Relaxed structures from a DFT study of these cases:
- an N dangling bond (backed by three Ga) with O in place of the N near the interface of Al2O3 on GaN(0001)
- an N dangling bond (backed by three Ga) near the interface of Al2O3 on GaN(0001)

They can include metastable forms and reference structures, such as a clean host or a free molecule. Learned potentials proposed many of the starting structures, and made any amorphous part.

A periodic cell (Al52Ga75H3N74O80), relaxed in HSE06:
284
Lattice="11.4785 0 0 -0.4415 11.47 0 -0.3313 -0.3754 23.6772" pbc="T T T"
N 7.862 5.497 0.044
N 0.788 10.11 0.041
N 8.758 2.452 0.116
N 2.509 3.995 0.078
N 10.96 4.771 0.126
N 6.533 0.177 0.237
N 4.743 6.265 0.173
N 6.963 8.559 0.155
N 3.901 9.369 0.188
O 0.334 1.691 0.343
N 1.679 7.069 0.257
N 10.046 7.833 0.29
N 9.165 10.906 0.28
Ga 5.149 1.487 0.676
Ga 2.145 2.195 0.712
Ga 7.358 3.737 0.673
Ga 2.543 10.63 0.747
Ga 10.479 3.006 0.784
Ga 4.305 4.467 0.751
Ga 1.224 5.248 0.805
Ga 9.578 6.001 0.802
Ga 6.555 6.751 0.772
Ga 3.479 7.577 0.821
Ga 0.339 8.367 0.835
Ga 5.665 9.83 0.828
Ga 10.966 11.348 0.809
Ga 8.296 0.733 0.854
Ga 8.688 9.09 0.882
N 5.183 1.444 2.665
N 2.117 2.207 2.683
N 10.498 2.98 2.733
N 7.395 3.73 2.674
N 4.304 4.493 2.713
N 1.227 5.267 2.746
N 6.53 6.789 2.731
N 2.539 10.625 2.711
N 8.287 0.694 2.78
N 9.613 6.019 2.752
N 3.436 7.566 2.757
N 0.353 8.335 2.769
N 8.723 9.095 2.804
N 5.647 9.857 2.764
N 10.952 11.373 2.75
Ga 3.432 0.939 3.348
Ga 5.638 3.219 3.332
Ga 6.506 0.188 3.369
Ga 0.353 1.701 3.353
Ga 8.724 2.487 3.375
Ga 2.548 3.981 3.366
Ga 10.941 4.755 3.392
Ga 7.84 5.501 3.359
Ga 4.762 6.276 3.357
Ga 1.672 7.048 3.395
Ga 10.057 7.807 3.389
Ga 6.956 8.571 3.404
Ga 3.868 9.36 3.374
Ga 0.795 10.114 3.407
Ga 9.177 10.886 3.403
N 6.517 0.183 5.317
N 3.424 0.937 5.306
N 0.347 1.694 5.316
N 8.738 2.471 5.33
N 5.642 3.225 5.293
N 2.539 3.985 5.323
N 10.943 4.751 5.344
N 7.848 5.517 5.311
N 4.758 6.291 5.311
N 1.663 7.043 5.343
N 10.062 7.809 5.339
N 6.966 8.588 5.346
N 3.866 9.357 5.324
N 0.784 10.106 5.349
N 9.183 10.882 5.349
Ga 5.186 1.449 5.95
Ga 4.315 4.5 5.927
Ga 6.53 6.796 5.949
Ga 11.391 -0.082 5.992
Ga 8.287 0.682 5.964
Ga 2.102 2.201 5.974
Ga 10.509 2.963 5.978
Ga 7.405 3.739 5.952
Ga 1.224 5.262 5.99
Ga 9.61 6.025 5.967
Ga 3.432 7.567 5.952
Ga 0.344 8.321 5.989
Ga 8.745 9.092 5.975
Ga 5.634 9.87 5.959
Ga 2.545 10.63 5.977
N -0.074 -0.095 7.949
N 8.293 0.67 7.916
N 5.175 1.452 7.896
N 2.096 2.201 7.935
N 10.519 2.952 7.939
N 7.413 3.741 7.901
N 4.313 4.512 7.871
N 9.607 6.021 7.916
N 6.541 6.814 7.894
N 3.426 7.574 7.901
N 0.347 8.313 7.941
N 8.765 9.091 7.924
N 5.632 9.882 7.905
N 2.533 10.629 7.924
N 1.217 5.261 7.96
Ga 8.737 2.455 8.537
Ga 5.634 3.235 8.504
Ga 2.571 3.979 8.542
Ga 4.769 6.3 8.489
Ga 6.978 8.617 8.514
Ga 3.864 9.364 8.539
Ga 6.511 0.203 8.554
Ga 3.422 0.932 8.582
Ga 0.349 1.67 8.628
Ga 10.904 4.748 8.578
Ga 7.842 5.529 8.557
Ga 1.677 7.056 8.575
Ga 10.066 7.788 8.584
Ga 0.79 10.084 8.613
Ga 9.194 10.88 8.576
N 5.631 3.257 10.429
N 4.783 6.321 10.411
N 6.989 8.67 10.445
N 6.487 0.251 10.501
N 3.398 0.928 10.537
N 8.741 2.459 10.473
N 2.6 3.979 10.503
N 7.814 5.535 10.518
N 10.07 7.754 10.538
N 3.853 9.377 10.478
N 9.219 10.887 10.524
N 0.345 1.637 10.625
N 10.875 4.746 10.552
N 1.699 7.03 10.559
N 0.804 10.019 10.577
Ga 7.391 3.721 11.049
Ga 1.223 5.218 11.004
Ga 10.474 2.931 11.141
Ga 4.377 4.558 11.07
Ga 6.513 6.874 11.068
Ga 3.492 7.589 11.082
Ga 8.774 9.111 11.089
Ga 5.632 9.925 11.06
Ga 8.282 0.676 11.165
Ga 5.147 1.524 11.165
Ga 2.123 2.216 11.2
Ga 2.54 10.615 11.207
Ga 9.534 6.023 11.271
Ga 0.34 8.237 11.251
Ga -0.508 11.271 11.294
H 8.324 0.641 12.705
O 1.094 5.032 12.835
O 6.591 7.394 12.831
O 4.796 1.939 12.938
O 7.315 3.371 12.871
O 4.764 4.777 12.919
O 3.891 7.511 12.882
O 9.081 8.965 12.918
O 5.332 10 12.875
O 1.84 2.462 13.04
O 10.395 3.007 13.079
O 9.036 6.139 13.132
O -0.241 10.709 13.091
O 2.559 10.837 13.093
O 0.228 7.853 13.161
Al 5.601 3.306 13.743
Al 8.148 7.678 13.661
Al 0.511 3.59 13.786
Al 5.302 8.388 13.803
Al 8.722 2.906 13.883
Al 4.035 6.078 13.912
Al 0.838 6.379 13.938
Al 4.166 10.896 13.939
Al 10.575 9.207 14.065
Al 1.133 11.134 14.308
Al 2.842 2.397 14.523
O 8.656 1.334 14.748
O -0.288 5.238 14.828
O 2.434 6.201 14.753
O 6.972 8.625 14.848
Al 9.339 5.742 14.913
O 5.534 0.473 15.008
O 4.122 3.585 15
O 4.259 9.424 14.973
O 5.087 6.869 15.056
O 9.64 7.628 15.101
O 3.047 0.746 15.219
O 0.423 0.781 15.177
O 6.655 2.979 15.222
O 8.969 4.026 15.176
O 0.709 9.621 15.232
O 9.448 10.252 15.211
Al 10.149 0.508 15.365
O 1.357 3.142 15.351
Al 7.025 1.174 15.584
O 7.527 5.948 15.663
Al 7.97 9.641 15.931
Al 6.504 7.329 16.121
Al 7.462 4.225 16.286
Al 4.504 0.841 16.497
Al 2.428 6.493 16.501
O 7.26 11.093 16.546
Al 0.63 1.98 16.633
Al -0.155 5.077 16.631
Al 4.344 3.957 16.727
Al 4.074 9.161 16.66
O 10.332 1.461 16.828
O 2.593 8.217 16.839
O 0.751 6.514 16.883
Al 0.973 9.079 16.885
O 9.732 5.829 16.956
Al 9.612 7.611 17.02
O 7.968 8.281 17.077
O 6.153 1.433 17.2
O 3.82 2.364 17.288
O 5.92 4.517 17.37
O 3.23 5.215 17.41
O 5.328 8.056 17.352
O 10.762 8.899 17.434
O 0.007 3.568 17.505
O 3.98 10.754 17.461
O 8.507 3.824 17.768
Al 9.558 2.461 18.02
Al 7.151 0.358 18.067
O 1.507 1.396 18.12
O 1.546 9.847 18.468
O 8.5 1.181 18.742
Al 9.06 5.36 18.695
Al 3.299 2.322 18.973
O 9.69 7.217 18.998
Al 5.065 7.685 19.067
Al 10.271 9.313 19.112
Al 1.53 -0.024 19.2
Al 5.888 4.641 19.196
O 5.908 10.798 19.252
O -0.636 11.028 19.305
Al 0.309 3.477 19.381
O 2.138 3.679 19.352
O 10.704 4.965 19.441
Al 2.926 5.323 19.376
O 4.645 6.016 19.42
O 3.738 8.818 19.432
O 8.682 10.119 19.368
Al 4.089 10.656 19.359
O 10.557 2.208 19.494
O 1.668 6.645 19.46
O 3.394 0.605 19.598
Al 9.861 0.512 19.682
O 4.808 3.277 19.677
O 7.532 5.203 19.706
Al 1.932 8.45 19.654
Al -0.206 6.667 19.816
O 6.484 8.108 19.949
Al 7.111 9.695 19.878
O 0.103 8.502 20.079
O 1.588 -0.295 21.119
O 0.538 3.647 21.297
O 3.046 5.133 21.306
O 3.97 10.626 21.329
O 9.298 0.631 21.401
O 6.736 2.11 21.363
O 5.803 4.78 21.539
O 2.027 8.648 21.476
O 3.403 2.285 21.553
Al 5.237 2.95 21.558
O 8.962 3.861 21.589
O 10.771 6.315 21.557
O 7.246 9.757 21.646
Al 3.151 0.458 21.672
Al 7.6 5.13 21.65
O 8.014 6.921 21.73
O 4.823 7.644 21.753
O 10.029 9.264 21.751
Al 0.47 9.603 21.765
Al 8.353 2.137 21.904
Al 2.228 3.639 21.86
Al 10.607 4.515 21.918
Al 6.626 8.071 21.894
Al 4.474 5.897 21.987
Al 3.654 9.006 22.008
Al 9.623 7.527 22.141
Al 8.771 10.486 22.136
H 6.239 -0.23 22.895
H 1.345 6.72 22.916
N 3.069 0.518 23.655
N 5.257 2.866 23.658

A periodic cell (Al52Ga75H3N74O80, charge +1, net moment 1 μB), relaxed in HSE06:
284
Lattice="11.4785 0 0 -0.4415 11.47 0 -0.3313 -0.3754 23.6772" pbc="T T T"
N 7.859 5.497 0.048
N 0.787 10.109 0.044
N 8.754 2.453 0.118
N 2.507 3.995 0.074
N 10.957 4.771 0.125
N 6.53 0.176 0.238
N 4.741 6.264 0.176
N 6.961 8.558 0.159
N 3.898 9.367 0.188
N 1.676 7.069 0.258
N 10.042 7.833 0.294
N 9.162 10.907 0.281
O 0.332 1.69 0.35
Ga 5.146 1.486 0.668
Ga 2.144 2.195 0.703
Ga 7.354 3.737 0.667
Ga 4.301 4.465 0.744
Ga 2.541 10.629 0.742
Ga 8.294 0.733 0.849
Ga 10.476 3.007 0.778
Ga 1.221 5.246 0.796
Ga 9.575 6.001 0.797
Ga 6.552 6.75 0.768
Ga 3.476 7.576 0.815
Ga 0.336 8.367 0.83
Ga 5.662 9.829 0.822
Ga 10.964 11.347 0.804
Ga 8.685 9.091 0.877
N 5.181 1.442 2.666
N 2.116 2.206 2.682
N 10.496 2.979 2.734
N 7.393 3.729 2.677
N 4.302 4.492 2.714
N 1.226 5.265 2.744
N 6.528 6.788 2.733
N 2.538 10.624 2.712
N 8.285 0.694 2.78
N 9.611 6.018 2.753
N 3.434 7.565 2.757
N 0.352 8.333 2.77
N 8.721 9.095 2.806
N 5.645 9.856 2.764
N 10.95 11.371 2.751
Ga 3.431 0.937 3.342
Ga 0.352 1.7 3.346
Ga 5.637 3.216 3.325
Ga 6.505 0.186 3.363
Ga 8.723 2.486 3.37
Ga 2.547 3.978 3.36
Ga 10.94 4.753 3.387
Ga 7.84 5.499 3.353
Ga 4.761 6.273 3.351
Ga 1.671 7.045 3.389
Ga 10.056 7.805 3.384
Ga 6.955 8.569 3.398
Ga 3.867 9.358 3.368
Ga 0.794 10.112 3.402
Ga 9.177 10.885 3.397
N 6.516 0.183 5.316
N 3.421 0.936 5.305
N 0.345 1.693 5.315
N 8.737 2.47 5.329
N 5.64 3.225 5.292
N 2.537 3.984 5.322
N 10.941 4.751 5.343
N 7.847 5.517 5.311
N 4.757 6.29 5.31
N 1.661 7.042 5.342
N 10.06 7.808 5.339
N 6.965 8.588 5.345
N 3.864 9.356 5.324
N 0.782 10.105 5.349
N 9.182 10.882 5.348
Ga 5.182 1.45 5.946
Ga 4.311 4.501 5.925
Ga 6.527 6.797 5.948
Ga 11.388 -0.08 5.991
Ga 8.284 0.684 5.962
Ga 2.098 2.202 5.973
Ga 10.507 2.964 5.977
Ga 7.402 3.74 5.95
Ga 1.221 5.262 5.989
Ga 9.607 6.026 5.966
Ga 3.428 7.567 5.951
Ga 0.34 8.322 5.988
Ga 8.742 9.094 5.973
Ga 5.631 9.871 5.956
Ga 2.541 10.63 5.975
N -0.073 -0.097 7.947
N 8.294 0.668 7.913
N 5.174 1.449 7.892
N 2.096 2.199 7.934
N 10.521 2.95 7.938
N 7.414 3.739 7.899
N 4.313 4.51 7.868
N 9.607 6.019 7.915
N 6.541 6.812 7.892
N 3.426 7.571 7.899
N 0.347 8.31 7.94
N 8.765 9.089 7.922
N 5.631 9.88 7.902
N 2.532 10.627 7.922
N 1.217 5.258 7.959
Ga 8.741 2.451 8.542
Ga 5.637 3.231 8.506
Ga 2.573 3.975 8.547
Ga 4.771 6.296 8.493
Ga 6.98 8.613 8.519
Ga 3.866 9.359 8.542
Ga 6.514 0.199 8.557
Ga 3.424 0.927 8.586
Ga 0.35 1.666 8.636
Ga 10.906 4.745 8.585
Ga 7.845 5.525 8.563
Ga 1.678 7.052 8.581
Ga 10.067 7.784 8.591
Ga 0.791 10.079 8.619
Ga 9.197 10.876 8.582
N 5.632 3.255 10.426
N 4.785 6.318 10.411
N 6.989 8.67 10.445
N 6.489 0.249 10.498
N 3.399 0.924 10.535
N 8.744 2.456 10.473
N 2.602 3.977 10.502
N 7.815 5.534 10.519
N 10.07 7.751 10.538
N 3.853 9.375 10.475
N 9.222 10.884 10.524
N 0.346 1.634 10.624
N 10.876 4.744 10.552
N 1.7 7.028 10.557
N 0.803 10.014 10.577
Ga 1.223 5.217 11.012
Ga 7.392 3.72 11.054
Ga 4.377 4.556 11.078
Ga 6.512 6.874 11.079
Ga 3.491 7.588 11.089
Ga 8.773 9.111 11.1
Ga 5.629 9.926 11.07
Ga 8.281 0.676 11.173
Ga 5.146 1.523 11.169
Ga 2.123 2.215 11.206
Ga 10.475 2.931 11.153
Ga 2.538 10.612 11.215
Ga 9.534 6.022 11.284
Ga 0.338 8.234 11.264
Ga -0.508 11.27 11.308
H 8.324 0.625 12.71
O 1.096 5.033 12.836
O 6.595 7.401 12.833
O 4.79 1.941 12.934
O 7.316 3.362 12.868
O 4.774 4.779 12.917
O 3.898 7.515 12.881
O 9.084 8.963 12.921
O 5.324 10.01 12.877
O 1.841 2.46 13.035
O 10.396 3.008 13.08
O 9.039 6.137 13.135
O -0.241 10.708 13.095
O 2.554 10.828 13.089
O 0.23 7.846 13.158
Al 5.603 3.301 13.75
Al 8.151 7.678 13.674
Al 0.514 3.593 13.795
Al 5.304 8.4 13.812
Al 8.721 2.907 13.893
Al 4.047 6.081 13.912
Al 0.845 6.379 13.948
Al 4.155 10.91 13.952
Al 10.575 9.203 14.081
Al 1.134 11.121 14.321
Al 2.85 2.387 14.517
O 8.664 1.331 14.745
O 2.446 6.196 14.747
O -0.278 5.232 14.833
O 6.973 8.633 14.849
Al 9.346 5.743 14.921
O 5.546 0.481 15.007
O 4.129 3.577 14.994
O 4.262 9.434 14.977
O 5.091 6.876 15.057
O 9.639 7.632 15.099
O 3.068 0.727 15.199
O 0.436 0.769 15.198
O 6.668 2.979 15.217
O 8.97 4.032 15.177
O 0.704 9.598 15.229
O 9.45 10.258 15.214
O 1.371 3.131 15.344
Al 10.159 0.513 15.375
Al 7.036 1.175 15.588
O 7.532 5.956 15.664
Al 7.971 9.648 15.935
Al 6.507 7.336 16.127
Al 7.46 4.232 16.284
Al 4.517 0.844 16.5
Al 2.446 6.505 16.492
Al 0.639 1.997 16.642
Al -0.137 5.107 16.639
O 7.264 11.099 16.552
Al 4.337 3.957 16.723
Al 4.083 9.171 16.666
O 10.335 1.5 16.82
O 0.752 6.575 16.836
O 2.614 8.221 16.839
Al 0.967 9.033 16.881
O 9.742 5.834 16.955
Al 9.605 7.614 17.029
O 7.964 8.286 17.079
O 6.16 1.442 17.201
O 3.817 2.362 17.279
O 5.914 4.52 17.361
O 3.216 5.212 17.405
O 5.333 8.062 17.356
O 10.751 8.903 17.435
O 0.056 3.601 17.506
O 3.99 10.761 17.467
O 8.504 3.834 17.768
Al 9.537 2.461 18.026
Al 7.146 0.359 18.072
O 1.517 1.406 18.129
O 1.539 9.834 18.461
O 8.498 1.178 18.747
Al 9.057 5.364 18.699
Al 3.285 2.315 18.963
O 9.682 7.212 19
Al 5.065 7.686 19.069
Al 10.276 9.326 19.11
Al 1.535 -0.031 19.194
Al 5.883 4.639 19.187
O 5.91 10.799 19.258
O -0.633 11.039 19.297
Al 0.31 3.483 19.378
O 2.142 3.679 19.368
O 10.699 4.967 19.449
Al 2.921 5.326 19.377
O 4.64 6.016 19.415
O 1.656 6.645 19.448
O 3.738 8.819 19.44
O 8.686 10.123 19.382
Al 4.093 10.656 19.366
O 10.554 2.218 19.485
O 3.393 0.601 19.601
Al 9.865 0.519 19.686
O 4.806 3.274 19.671
O 7.525 5.202 19.706
Al 1.929 8.449 19.653
Al -0.215 6.671 19.823
Al 7.114 9.694 19.881
O 6.484 8.108 19.953
O 0.096 8.505 20.083
O 1.587 -0.301 21.117
O 0.532 3.644 21.299
O 3.04 5.141 21.308
O 3.971 10.626 21.334
O 9.303 0.636 21.405
O 6.731 2.105 21.367
Al 5.232 2.947 21.544
O 5.797 4.776 21.544
O 2.024 8.64 21.478
O 3.405 2.284 21.557
O 8.956 3.862 21.591
Al 7.594 5.129 21.642
O 10.769 6.317 21.564
Al 3.15 0.457 21.665
O 8.011 6.919 21.735
O 7.244 9.757 21.651
Al 2.227 3.639 21.847
O 4.822 7.642 21.757
O 10.029 9.264 21.761
Al 0.468 9.599 21.763
Al 8.35 2.137 21.902
Al 10.603 4.516 21.911
Al 6.624 8.071 21.892
Al 4.472 5.897 21.986
Al 3.651 9.004 22.002
Al 9.619 7.528 22.142
Al 8.77 10.488 22.133
H 6.236 -0.232 22.896
H 1.343 6.721 22.916
N 3.066 0.517 23.655
N 5.255 2.865 23.663
